Relaxed surfaces of Ba2Si3O8 (P21)

Miller indices refer to the conventional cell with roughly a = 12.5 Å, b = 4.7 Å, c = 14.0 Å, beta = 93.5°. A slab's termination, or an adsorbate's site, needn't be the most stable one. Unless it was free, the lattice is the bulk crystal's, which may come from another functional.

A (100) slab with F added as an adsorbate (16 Ba, 1 F, 64 O and 24 Si atoms, net moment 1 μB), relaxed in r2SCAN with the first 72 atoms held:
105
Lattice="9.3852 0 0 0 13.9918 0 0 0 27.5186" pbc="T T F"
O 2.528 6.969 6.747
O 7.22 6.969 6.747
O 2.287 0.012 6.782
O 6.98 0.012 6.782
Ba 2.565 4.611 7.502
Ba 7.258 4.611 7.502
Ba 2.403 11.634 7.49
Ba 7.096 11.634 7.49
O 4.195 1.357 8.083
O 8.887 1.357 8.083
Si 2.242 7.648 8.144
Si 6.935 7.648 8.144
Si 2.684 0.687 8.155
Si 7.377 0.687 8.155
O 0.691 8.215 8.227
O 5.384 8.215 8.227
O 3.018 9.092 8.503
O 7.711 9.092 8.503
O 1.88 2.079 8.626
O 6.573 2.079 8.626
O 0.097 3.961 8.748
O 4.79 3.961 8.748
O 0.178 10.903 8.713
O 4.87 10.903 8.713
Si 0.329 2.393 9.007
Si 5.022 2.393 9.007
Si 4.549 9.356 9.006
Si 9.242 9.356 9.006
O 2.477 6.551 9.32
O 7.17 6.551 9.32
O 2.601 13.549 9.324
O 7.294 13.549 9.324
O 0.038 1.919 10.553
O 4.73 1.919 10.553
O 0.004 8.944 10.589
O 4.697 8.944 10.589
Ba 0.142 6.076 10.717
Ba 4.835 6.076 10.717
Ba 0.2 13.044 10.727
Ba 4.893 13.044 10.727
O 2.587 5.349 12.072
O 7.279 5.349 12.072
O 2.598 12.326 12.083
O 7.291 12.326 12.083
Si 4.563 2.229 12.154
Si 9.256 2.229 12.154
Si 4.558 9.223 12.198
Si 9.25 9.223 12.198
O 3 2.619 12.462
O 7.693 2.619 12.462
O 0.651 3.626 12.492
O 5.344 3.626 12.492
O 2.998 9.606 12.527
O 7.69 9.606 12.527
O 0.654 10.613 12.556
O 5.347 10.613 12.556
Si 2.211 4.009 12.821
Si 6.904 4.009 12.821
O 0.252 0.907 12.936
O 4.945 0.907 12.936
O 0.241 7.883 12.947
O 4.933 7.883 12.947
Si 2.217 11.004 12.865
Si 6.91 11.004 12.865
Ba 2.546 0.189 14.291
Ba 7.239 0.189 14.291
Ba 2.488 7.156 14.301
Ba 7.181 7.156 14.301
O 2.351 4.288 14.43
O 7.043 4.288 14.43
O 2.384 11.314 14.465
O 7.077 11.314 14.465
O 4.822 6.569 15.703
O 0.163 6.654 15.709
O 0.263 13.589 15.734
O 4.893 13.63 15.733
Si 2.204 3.793 15.98
Si 6.959 3.792 16.005
Si 2.692 10.778 15.99
Si 7.356 10.785 15.992
O 2.494 2.231 16.118
O 7.377 2.278 16.24
O 2.463 9.206 16.223
O 7.096 9.223 16.245
O 8.923 11.046 16.351
O 4.244 11.08 16.378
O 5.426 4.019 16.545
O 0.694 4.099 16.521
O 3.09 4.846 16.83
O 7.747 4.99 16.777
Si 0.344 12.422 16.838
Si 5.043 12.476 16.844
Si 4.623 5.446 16.865
Si 9.298 5.53 16.862
O 6.555 11.829 16.934
O 1.845 11.753 16.967
Ba 4.896 8.516 17.505
Ba 0.23 8.58 17.514
Ba 0.224 1.601 17.738
Ba 4.432 1.657 17.826
O 9.264 13.049 18.224
O 4.614 13.107 18.239
O 0.202 6.233 18.256
O 4.916 6.167 18.251
F 2.325 1.861 19.011

A (100) slab (16 Ba, 64 O and 24 Si atoms), relaxed in r2SCAN with the first 72 atoms held:
104
Lattice="9.3852 0 0 0 13.9918 0 0 0 27.5186" pbc="T T F"
O 2.528 6.969 6.747
O 7.22 6.969 6.747
O 2.287 0.012 6.782
O 6.98 0.012 6.782
Ba 2.565 4.611 7.502
Ba 7.258 4.611 7.502
Ba 2.403 11.634 7.49
Ba 7.096 11.634 7.49
O 4.195 1.357 8.083
O 8.887 1.357 8.083
Si 2.242 7.648 8.144
Si 6.935 7.648 8.144
Si 2.684 0.687 8.155
Si 7.377 0.687 8.155
O 0.691 8.215 8.227
O 5.384 8.215 8.227
O 3.018 9.092 8.503
O 7.711 9.092 8.503
O 1.88 2.079 8.626
O 6.573 2.079 8.626
O 0.097 3.961 8.748
O 4.79 3.961 8.748
O 0.178 10.903 8.713
O 4.87 10.903 8.713
Si 0.329 2.393 9.007
Si 5.022 2.393 9.007
Si 4.549 9.356 9.006
Si 9.242 9.356 9.006
O 2.477 6.551 9.32
O 7.17 6.551 9.32
O 2.601 13.549 9.324
O 7.294 13.549 9.324
O 0.038 1.919 10.553
O 4.73 1.919 10.553
O 0.004 8.944 10.589
O 4.697 8.944 10.589
Ba 0.142 6.076 10.717
Ba 4.835 6.076 10.717
Ba 0.2 13.044 10.727
Ba 4.893 13.044 10.727
O 2.587 5.349 12.072
O 7.279 5.349 12.072
O 2.598 12.326 12.083
O 7.291 12.326 12.083
Si 4.563 2.229 12.154
Si 9.256 2.229 12.154
Si 4.558 9.223 12.198
Si 9.25 9.223 12.198
O 3 2.619 12.462
O 7.693 2.619 12.462
O 0.651 3.626 12.492
O 5.344 3.626 12.492
O 2.998 9.606 12.527
O 7.69 9.606 12.527
O 0.654 10.613 12.556
O 5.347 10.613 12.556
Si 2.211 4.009 12.821
Si 6.904 4.009 12.821
O 0.252 0.907 12.936
O 4.945 0.907 12.936
O 0.241 7.883 12.947
O 4.933 7.883 12.947
Si 2.217 11.004 12.865
Si 6.91 11.004 12.865
Ba 2.546 0.189 14.291
Ba 7.239 0.189 14.291
Ba 2.488 7.156 14.301
Ba 7.181 7.156 14.301
O 2.351 4.288 14.43
O 7.043 4.288 14.43
O 2.384 11.314 14.465
O 7.077 11.314 14.465
O 0.126 6.675 15.7
O 4.823 6.674 15.696
O 0.259 13.671 15.694
O 4.951 13.671 15.694
Si 2.202 3.872 16.012
Si 6.894 3.871 16.011
Si 2.677 10.836 16.011
Si 7.369 10.837 16.011
O 2.524 2.325 16.303
O 7.215 2.323 16.301
O 2.446 9.267 16.266
O 7.138 9.268 16.268
O 4.228 11.149 16.393
O 8.92 11.149 16.39
O 0.671 4.135 16.518
O 5.362 4.132 16.514
O 3.036 5.013 16.793
O 7.727 5.009 16.795
Si 4.589 5.577 16.872
Si 9.279 5.578 16.876
O 1.849 11.868 16.939
O 6.542 11.87 16.938
Si 0.339 12.541 16.863
Si 5.032 12.542 16.864
Ba 0.057 1.594 17.529
Ba 4.751 1.594 17.53
Ba 0.218 8.616 17.514
Ba 4.912 8.614 17.514
O 4.634 13.216 18.236
O 9.325 13.214 18.236
O 0.179 6.258 18.272
O 4.878 6.256 18.269

A (100) slab with F added as an adsorbate (16 Ba, 1 F, 64 O and 24 Si atoms, net moment 1 μB), relaxed in HSE06+D4 with the first 72 atoms held:
105
Lattice="9.3852 0 0 0 13.9918 0 0 0 27.5186" pbc="T T F"
O 2.528 6.969 6.747
O 7.22 6.969 6.747
O 2.287 0.012 6.782
O 6.98 0.012 6.782
Ba 2.565 4.611 7.502
Ba 7.258 4.611 7.502
Ba 2.403 11.634 7.49
Ba 7.096 11.634 7.49
O 4.195 1.357 8.083
O 8.887 1.357 8.083
Si 2.242 7.648 8.144
Si 6.935 7.648 8.144
Si 2.684 0.687 8.155
Si 7.377 0.687 8.155
O 0.691 8.215 8.227
O 5.384 8.215 8.227
O 3.018 9.092 8.503
O 7.711 9.092 8.503
O 1.88 2.079 8.626
O 6.573 2.079 8.626
O 0.097 3.961 8.748
O 4.79 3.961 8.748
O 0.178 10.903 8.713
O 4.87 10.903 8.713
Si 0.329 2.393 9.007
Si 5.022 2.393 9.007
Si 4.549 9.356 9.006
Si 9.242 9.356 9.006
O 2.477 6.551 9.32
O 7.17 6.551 9.32
O 2.601 13.549 9.324
O 7.294 13.549 9.324
O 0.038 1.919 10.553
O 4.73 1.919 10.553
O 0.004 8.944 10.589
O 4.697 8.944 10.589
Ba 0.142 6.076 10.717
Ba 4.835 6.076 10.717
Ba 0.2 13.044 10.727
Ba 4.893 13.044 10.727
O 2.587 5.349 12.072
O 7.279 5.349 12.072
O 2.598 12.326 12.083
O 7.291 12.326 12.083
Si 4.563 2.229 12.154
Si 9.256 2.229 12.154
Si 4.558 9.223 12.198
Si 9.25 9.223 12.198
O 3 2.619 12.462
O 7.693 2.619 12.462
O 0.651 3.626 12.492
O 5.344 3.626 12.492
O 2.998 9.606 12.527
O 7.69 9.606 12.527
O 0.654 10.613 12.556
O 5.347 10.613 12.556
Si 2.211 4.009 12.821
Si 6.904 4.009 12.821
O 0.252 0.907 12.936
O 4.945 0.907 12.936
O 0.241 7.883 12.947
O 4.933 7.883 12.947
Si 2.217 11.004 12.865
Si 6.91 11.004 12.865
Ba 2.546 0.189 14.291
Ba 7.239 0.189 14.291
Ba 2.488 7.156 14.301
Ba 7.181 7.156 14.301
O 2.351 4.288 14.43
O 7.043 4.288 14.43
O 2.384 11.314 14.465
O 7.077 11.314 14.465
O 4.801 6.539 15.675
O 0.124 6.635 15.681
O 4.912 13.601 15.66
O 0.216 13.603 15.841
Si 2.207 3.787 15.968
Si 6.948 3.775 15.991
Si 2.736 10.75 15.971
Si 7.317 10.769 15.984
O 2.445 2.215 16.101
O 7.393 2.265 16.205
O 2.478 9.189 16.195
O 7.075 9.211 16.233
O 8.914 10.997 16.32
O 4.263 11.079 16.365
O 5.419 3.991 16.521
O 0.695 4.098 16.5
O 3.094 4.818 16.826
O 7.747 4.945 16.786
Si 4.627 5.425 16.85
Si 9.283 5.521 16.845
Si 0.363 12.317 16.774
Si 5.044 12.508 16.835
O 6.57 11.84 16.92
O 1.845 11.706 16.958
Ba 4.899 8.449 17.485
Ba 0.239 8.503 17.469
Ba 0.209 1.744 17.698
Ba 4.392 1.548 17.807
O 9.223 13.062 18.125
O 4.924 6.146 18.226
O 0.2 6.22 18.23
O 4.622 13.102 18.226
F 2.259 1.768 19.002

A (100) slab (16 Ba, 64 O and 24 Si atoms), relaxed in HSE06+D4 with the first 72 atoms held:
104
Lattice="9.3852 0 0 0 13.9918 0 0 0 27.5186" pbc="T T F"
O 2.528 6.969 6.747
O 7.22 6.969 6.747
O 2.287 0.012 6.782
O 6.98 0.012 6.782
Ba 2.565 4.611 7.502
Ba 7.258 4.611 7.502
Ba 2.403 11.634 7.49
Ba 7.096 11.634 7.49
O 4.195 1.357 8.083
O 8.887 1.357 8.083
Si 2.242 7.648 8.144
Si 6.935 7.648 8.144
Si 2.684 0.687 8.155
Si 7.377 0.687 8.155
O 0.691 8.215 8.227
O 5.384 8.215 8.227
O 3.018 9.092 8.503
O 7.711 9.092 8.503
O 1.88 2.079 8.626
O 6.573 2.079 8.626
O 0.097 3.961 8.748
O 4.79 3.961 8.748
O 0.178 10.903 8.713
O 4.87 10.903 8.713
Si 0.329 2.393 9.007
Si 5.022 2.393 9.007
Si 4.549 9.356 9.006
Si 9.242 9.356 9.006
O 2.477 6.551 9.32
O 7.17 6.551 9.32
O 2.601 13.549 9.324
O 7.294 13.549 9.324
O 0.038 1.919 10.553
O 4.73 1.919 10.553
O 0.004 8.944 10.589
O 4.697 8.944 10.589
Ba 0.142 6.076 10.717
Ba 4.835 6.076 10.717
Ba 0.2 13.044 10.727
Ba 4.893 13.044 10.727
O 2.587 5.349 12.072
O 7.279 5.349 12.072
O 2.598 12.326 12.083
O 7.291 12.326 12.083
Si 4.563 2.229 12.154
Si 9.256 2.229 12.154
Si 4.558 9.223 12.198
Si 9.25 9.223 12.198
O 3 2.619 12.462
O 7.693 2.619 12.462
O 0.651 3.626 12.492
O 5.344 3.626 12.492
O 2.998 9.606 12.527
O 7.69 9.606 12.527
O 0.654 10.613 12.556
O 5.347 10.613 12.556
Si 2.211 4.009 12.821
Si 6.904 4.009 12.821
O 0.252 0.907 12.936
O 4.945 0.907 12.936
O 0.241 7.883 12.947
O 4.933 7.883 12.947
Si 2.217 11.004 12.865
Si 6.91 11.004 12.865
Ba 2.546 0.189 14.291
Ba 7.239 0.189 14.291
Ba 2.488 7.156 14.301
Ba 7.181 7.156 14.301
O 2.351 4.288 14.43
O 7.043 4.288 14.43
O 2.384 11.314 14.465
O 7.077 11.314 14.465
O 0.12 6.658 15.673
O 4.813 6.658 15.673
O 0.269 13.658 15.67
O 4.962 13.658 15.67
Si 2.207 3.862 16.003
Si 6.9 3.862 16.003
Si 2.675 10.831 16.003
Si 7.368 10.831 16.003
O 2.448 9.263 16.249
O 7.141 9.263 16.249
O 2.523 2.313 16.28
O 7.215 2.313 16.28
O 4.223 11.146 16.38
O 8.916 11.146 16.38
O 0.681 4.127 16.508
O 5.373 4.127 16.508
O 3.049 4.989 16.789
O 7.741 4.989 16.789
Si 0.34 12.535 16.842
Si 5.032 12.535 16.842
Si 4.593 5.568 16.854
Si 9.285 5.568 16.854
O 1.841 11.854 16.93
O 6.534 11.854 16.93
Ba 0.057 1.581 17.479
Ba 4.75 1.581 17.479
Ba 0.218 8.599 17.462
Ba 4.911 8.599 17.462
O 0.193 6.268 18.237
O 4.885 6.268 18.237
O 4.63 13.227 18.201
O 9.322 13.227 18.201
